Relaxed crystal structures

La3CoZn (C2/m), relaxed in r2SCAN+rVV10:
{"group": "C2/m", "cell": {"a": 11.424, "b": 5.293, "c": 9.346, "beta": 112.81}, "sites": [["La", "4i", 0.1179, 0, 0.2689], ["La", "4i", 0.1567, 0, 0.6499], ["La", "4i", 0.376, 0, 0.0763], ["Co", "4i", 0.0924, 0, 0.9405], ["Zn", "4i", 0.4162, 0, 0.5539]]}

La3ZnN (Pnma), relaxed in r2SCAN+rVV10:
{"group": "Pnma", "cell": {"a": 7.223, "b": 10.032, "c": 7.036}, "sites": [["La", "4c", 0.0098, 0.25, 0.0902], ["La", "8d", 0.2349, 0.0434, 0.7331], ["Zn", "4c", 0.4818, 0.25, 0.9828], ["N", "4a", 0, 0, 0]]}

La3NiPd (C2/m), relaxed in r2SCAN+rVV10:
{"group": "C2/m", "cell": {"a": 15.911, "b": 4.022, "c": 8.373, "beta": 96.37}, "sites": [["La", "4i", 0.0516, 0, 0.3151], ["La", "4i", 0.2318, 0, 0.6949], ["La", "4i", 0.3949, 0, 0.0426], ["Ni", "4i", 0.2134, 0, 0.0694], ["Pd", "4i", 0.4048, 0, 0.4283]]}

La3AlC (Pm-3m), relaxed in r2SCAN+rVV10:
{"group": "Pm-3m", "cell": {"a": 5.199}, "sites": [["La", "3c", 0, 0.5, 0.5], ["Al", "1a", 0, 0, 0], ["C", "1b", 0.5, 0.5, 0.5]]}

La3SiSb (Cmmm), relaxed in r2SCAN+rVV10:
{"group": "Cmmm", "cell": {"a": 12.011, "b": 11.971, "c": 4.276}, "sites": [["La", "4e", 0.25, 0.25, 0], ["La", "4h", 0.1615, 0, 0.5], ["La", "4j", 0, 0.3633, 0.5], ["Si", "4g", 0.346, 0, 0], ["Sb", "4i", 0, 0.1529, 0]]}

La3PbN (Pm-3m), relaxed in r2SCAN+rVV10:
{"group": "Pm-3m", "cell": {"a": 5.106}, "sites": [["La", "3c", 0, 0.5, 0.5], ["Pb", "1a", 0, 0, 0], ["N", "1b", 0.5, 0.5, 0.5]]}
